Relaxed structures from a DFT study of an adlayer of acac on Rh(211)

They can include metastable forms and reference structures, such as a clean host or a free molecule. Learned potentials proposed many of the starting structures, and made any amorphous part.

A slab (C30H42O12Rh72), relaxed in rev-vdW-DF2 with the first 36 atoms held:
156
Lattice="10.4379 0 0 -2.0876 10.227 0 0 0 30" pbc="T T F"
Rh 9.394 0.852 6
Rh 7.307 2.557 6
Rh 5.219 4.261 6
Rh 3.131 5.966 6
Rh 1.044 7.67 6
Rh -1.044 9.375 6
Rh 3.479 0 6.778
Rh 1.392 1.704 6.778
Rh -0.696 3.409 6.778
Rh 7.654 5.114 6.778
Rh 5.567 6.818 6.778
Rh 3.479 8.523 6.778
Rh 5.915 0.852 7.556
Rh 3.827 2.557 7.556
Rh 1.74 4.261 7.556
Rh -0.348 5.966 7.556
Rh 8.002 7.67 7.556
Rh 5.915 9.375 7.556
Rh 0 0 8.334
Rh 8.35 1.704 8.334
Rh 6.263 3.409 8.334
Rh 4.175 5.114 8.334
Rh 2.088 6.818 8.334
Rh 0 8.523 8.334
Rh 2.436 0.852 9.112
Rh 0.348 2.557 9.112
Rh 8.698 4.261 9.112
Rh 6.611 5.966 9.112
Rh 4.523 7.67 9.112
Rh 2.436 9.375 9.112
Rh 6.959 0 9.89
Rh 4.871 1.704 9.89
Rh 2.783 3.409 9.89
Rh 0.696 5.114 9.89
Rh -1.392 6.818 9.89
Rh 6.959 8.523 9.89
Rh 9.377 0.85 10.626
Rh 7.295 2.546 10.649
Rh 5.214 4.249 10.648
Rh -1.046 9.36 10.622
Rh 3.118 5.964 10.664
Rh 1.05 7.654 10.65
Rh 1.374 1.686 11.389
Rh 7.645 5.092 11.438
Rh 5.568 6.778 11.42
Rh 3.45 8.511 11.433
Rh 1.377 10.22 11.423
Rh 9.729 3.388 11.459
Rh 5.942 0.836 12.229
Rh 3.819 2.569 12.2
Rh 1.744 4.271 12.192
Rh -0.357 5.953 12.196
Rh 8.011 7.663 12.188
Rh 5.917 9.385 12.211
Rh 8.341 10.214 12.938
Rh 8.35 1.684 12.993
Rh 6.223 3.39 13.005
Rh 4.158 5.09 13.001
Rh 0.01 8.524 12.967
Rh 2.096 6.84 13.22
Rh 2.393 0.832 13.643
Rh 4.585 7.706 13.637
Rh 0.29 2.534 13.704
Rh 6.657 5.954 13.748
Rh 2.446 9.379 13.727
Rh 8.607 4.127 13.833
Rh 4.857 1.66 14.445
Rh -1.353 6.861 14.438
Rh 6.99 8.58 14.43
Rh 2.832 3.464 14.489
Rh 0.571 5.051 14.48
Rh 7.113 0.124 14.595
H 2.731 5.761 15.241
H -1.561 9.815 15.185
O 1.47 1.789 15.382
H 4.861 4.658 15.38
C 2.202 6.759 15.364
O 7.697 3.344 15.624
O 4.418 7.55 15.602
O 3.893 0.126 15.73
O 6.848 5.99 15.825
O -0.112 7.347 15.947
C 0.904 6.489 16.075
C 3.26 7.429 16.106
H -0.46 3.983 16.348
C -1.527 10.101 16.252
C 4.904 4.927 16.446
C 1.095 1.108 16.468
O 2.874 3.874 16.526
O 7.392 8.416 16.479
O 7.241 0.025 16.789
C 6.019 5.701 16.762
H 4.315 2.316 16.875
C 7.97 3.683 16.852
H 9.13 5.423 16.973
C 3.846 0.297 17.053
C 9.253 4.339 17.107
C 8.229 9.17 17.07
H 5.671 1.239 17.181
C 3.828 4.467 17.181
H 0.605 8.817 17.373
C 4.64 1.459 17.479
H 9.201 1.581 17.481
H 1.017 4.789 17.45
C 1.037 5.877 17.465
C 3.276 7.847 17.518
H 3.751 8.828 17.468
H 6.193 2.896 17.584
C 1.28 1.814 17.748
H 2.302 2.188 17.805
H 0.622 2.686 17.812
C 7.086 3.416 17.888
H 1.996 6.126 17.908
C 1.08 9.664 17.87
C 7.636 0.28 18.009
H 5.972 7.392 18.005
H -0.814 4.114 18.111
H 0.262 6.273 18.13
C 6.288 6.343 18.084
H 3.975 7.196 18.056
H 2.335 7.888 18.051
C 8.727 1.077 18.321
H 7.365 6.359 18.272
H 4.615 1.712 18.541
H -1.226 8.018 18.544
C 8.497 8.858 18.509
H 1.073 1.175 18.602
C 3.674 4.466 18.683
H 5.774 5.85 18.913
H 3.654 9.908 18.873
H 2.718 4.009 18.961
H 7.578 8.55 19.017
H 4.492 3.893 19.147
H 3.699 5.474 19.118
H -1.484 9.683 19.057
C 4.703 9.983 19.157
C 7.138 3.617 19.329
C 1.092 9.565 19.327
H 8.69 5.21 19.468
H 5.026 8.982 19.489
C 9.225 1.442 19.639
O 9.902 2.48 19.774
O 0.891 8.441 19.824
H 2.919 1.441 19.909
H 6.839 0.443 20.005
O 6.319 2.974 20.022
C 8.014 4.604 20.08
C 3.378 0.511 20.269
H 4.446 0.718 20.438
H 7.343 5.273 20.64
H 6.739 9.775 20.732
H 8.615 4.054 20.814
C 9.042 0.609 20.899
H 2.939 0.234 21.236
H 9.966 0.71 21.484
H 8.228 1.039 21.505

A slab (Rh72), relaxed in rev-vdW-DF2 with the first 36 atoms held:
72
Lattice="10.4379 0 0 -2.0876 10.227 0 0 0 30" pbc="T T F"
Rh 9.394 0.852 6
Rh 7.307 2.557 6
Rh 5.219 4.261 6
Rh 3.131 5.966 6
Rh 1.044 7.67 6
Rh -1.044 9.375 6
Rh 3.479 0 6.778
Rh 1.392 1.704 6.778
Rh -0.696 3.409 6.778
Rh 7.654 5.114 6.778
Rh 5.567 6.818 6.778
Rh 3.479 8.523 6.778
Rh 5.915 0.852 7.556
Rh 3.827 2.557 7.556
Rh 1.74 4.261 7.556
Rh -0.348 5.966 7.556
Rh 8.002 7.67 7.556
Rh 5.915 9.375 7.556
Rh 0 0 8.334
Rh 8.35 1.704 8.334
Rh 6.263 3.409 8.334
Rh 4.175 5.114 8.334
Rh 2.088 6.818 8.334
Rh 0 8.523 8.334
Rh 2.436 0.852 9.112
Rh 0.348 2.557 9.112
Rh 8.698 4.261 9.112
Rh 6.611 5.966 9.112
Rh 4.523 7.67 9.112
Rh 2.436 9.375 9.112
Rh 6.959 0 9.89
Rh 4.871 1.704 9.89
Rh 2.783 3.409 9.89
Rh 0.696 5.114 9.89
Rh -1.392 6.818 9.89
Rh 6.959 8.523 9.89
Rh 9.383 0.838 10.657
Rh 7.295 2.543 10.656
Rh 5.208 4.248 10.656
Rh 3.121 5.952 10.656
Rh 1.033 7.656 10.656
Rh -1.055 9.361 10.657
Rh 1.372 1.68 11.393
Rh 9.722 3.384 11.393
Rh 7.634 5.088 11.393
Rh 5.547 6.793 11.394
Rh 3.459 8.498 11.393
Rh 1.371 10.202 11.393
Rh 5.912 0.849 12.176
Rh 3.825 2.553 12.176
Rh 1.737 4.258 12.176
Rh -0.35 5.962 12.175
Rh 8 7.667 12.176
Rh 5.912 9.371 12.175
Rh 8.348 1.701 13.039
Rh 6.26 3.406 13.038
Rh 4.173 5.111 13.04
Rh 2.085 6.815 13.038
Rh -0.003 8.52 13.039
Rh 8.347 10.224 13.041
Rh 2.425 0.841 13.69
Rh 0.339 2.544 13.69
Rh 8.689 4.251 13.691
Rh 6.602 5.954 13.692
Rh 4.514 7.659 13.692
Rh 2.427 9.364 13.691
Rh 4.832 1.659 14.412
Rh 2.746 3.362 14.412
Rh 0.659 5.066 14.412
Rh 9.009 6.772 14.411
Rh 6.922 8.478 14.411
Rh 4.834 10.181 14.411
